Relaxed structures: AlP0.375Sb0.625/Al0.9375Ga0.0625P0.25Sb0.75 on InP(001)

Each layer is strained to the substrate's lattice, and an alloy is one quasirandom cell.

Bulk Al0.9375Ga0.0625P0.25Sb0.75, strained in its (001) plane (15 Al, 1 Ga, 4 P and 12 Sb atoms), relaxed in r2SCAN+rVV10:
32
Lattice="8.3226 0 0 0 8.3226 0 0 0 12.1335" pbc="T T T"
Al 0.043 4 0.577
Al 0.157 0.14 0.706
Al 4.145 4.16 0.719
Al 3.991 0.013 0.848
P 2.037 0.031 2.216
Sb 6.267 0.023 2.229
Sb 6.287 4.14 2.235
Sb 2.051 4.148 2.251
Al 2.05 6.41 3.635
Al 2.072 1.929 3.661
Al 6.259 6.25 3.838
Al 6.237 2.076 3.87
Sb 0.076 2.06 5.349
Sb 4.071 2.064 5.351
Sb 0.076 6.266 5.352
Sb 4.075 6.267 5.355
Al 0.177 4.16 6.925
Al 0.162 0.003 6.958
Ga 4.01 0.028 6.973
Al 3.968 4.14 6.962
P 2.063 0.023 8.39
Sb 6.255 0.031 8.363
P 2.049 4.132 8.399
Sb 6.257 4.121 8.372
Al 2.063 6.246 9.617
Al 1.969 2.07 9.748
Al 6.236 6.259 9.893
Al 6.411 2.051 10.022
P 0.105 2.039 11.322
Sb 4.11 2.049 11.325
Sb 0.077 6.264 11.34
Sb 4.066 6.281 11.334

A superlattice of the two layers (47 Al, 1 Ga, 16 P and 32 Sb atoms), relaxed in r2SCAN:
96
Lattice="8.3226 0 0 0 8.3226 0 0 0 35.8958" pbc="T T T"
Al 3.962 4.15 0.797
Al 4 0.016 0.861
Al 0.214 4.168 0.876
Al 0.18 8.321 0.946
Sb 6.22 4.145 2.215
Sb 6.22 0.018 2.295
P 2.121 4.149 2.33
P 2.123 0.016 2.351
Al 2.194 6.24 3.612
Al 2.109 2.086 3.686
Al 6.085 6.222 3.803
Al 6.232 2.102 3.873
P 0.042 2.088 5.056
P 4.126 2.089 5.074
P 4.095 6.237 5.094
Sb 0.026 6.236 5.164
Al 4.138 0.012 6.367
Al 4.134 4.152 6.374
Al 0.011 0.202 6.53
Al 0.014 3.96 6.539
Sb 2.13 0.067 8.06
Sb 6.184 0.063 8.067
Sb 2.131 4.095 8.062
Sb 6.183 4.099 8.068
Al 2.081 6.239 9.548
Al 6.247 6.241 9.614
Al 2.244 2.085 9.737
Al 6.045 2.082 9.79
Sb 0.024 2.087 11.186
P 4.103 2.087 11.212
Sb 0.047 6.233 11.203
Sb 4.124 6.235 11.189
Al 4.016 0.159 12.627
Al 4.029 4 12.658
Al 0.179 0.01 12.791
Al 0.163 4.148 12.821
P 2.155 0.048 14.141
Sb 6.204 0.053 14.116
P 2.153 4.107 14.159
Sb 6.202 4.106 14.199
Al 2.238 6.245 15.38
Al 2.113 2.07 15.537
Al 6.034 6.28 15.655
Al 6.239 2.034 15.82
Sb 0.053 6.266 16.899
P 0.088 2.034 16.955
P 4.092 2.049 16.967
P 4.052 6.275 16.958
Al 4.118 4.158 18.179
Al 4.006 0.011 18.313
Al 0.035 4.01 18.289
Al 0.165 0.126 18.417
P 2.117 0.024 19.806
Sb 6.217 0.014 19.827
Sb 6.205 4.145 19.818
Sb 2.115 4.156 19.848
Al 2.101 6.412 21.239
Al 2.116 1.927 21.252
Al 6.226 6.245 21.44
Al 6.202 2.078 21.459
Sb 0.077 2.06 22.91
Sb 0.081 6.265 22.921
Sb 4.073 2.065 22.989
Sb 4.081 6.267 23.002
Al 0.162 0.006 24.544
Al 0.177 4.157 24.513
Ga 4.012 0.031 24.609
Al 3.969 4.139 24.598
P 2.051 0.024 26.006
Sb 6.268 0.033 25.984
P 2.037 4.133 26.016
Sb 6.267 4.122 25.991
Al 2.059 6.246 27.247
Al 1.967 2.07 27.379
Al 6.236 6.259 27.518
Al 6.414 2.053 27.648
P 0.103 2.04 28.957
Sb 4.113 2.054 28.965
Sb 0.072 6.265 28.972
Sb 4.068 6.279 28.974
Al 0.043 4 30.345
Al 0.154 0.14 30.475
Al 4.147 4.16 30.511
Al 3.995 0.016 30.631
P 2.029 0.035 31.991
Sb 6.279 0.026 32.021
Sb 2.037 4.148 32.033
Sb 6.303 4.138 32.025
Al 2.035 6.414 33.413
Al 2.052 1.927 33.451
Al 6.288 6.25 33.632
Al 6.264 2.078 33.673
Sb 4.071 2.053 35.111
Sb 4.077 6.274 35.098
Sb 0.089 2.052 35.201
Sb 0.094 6.278 35.188
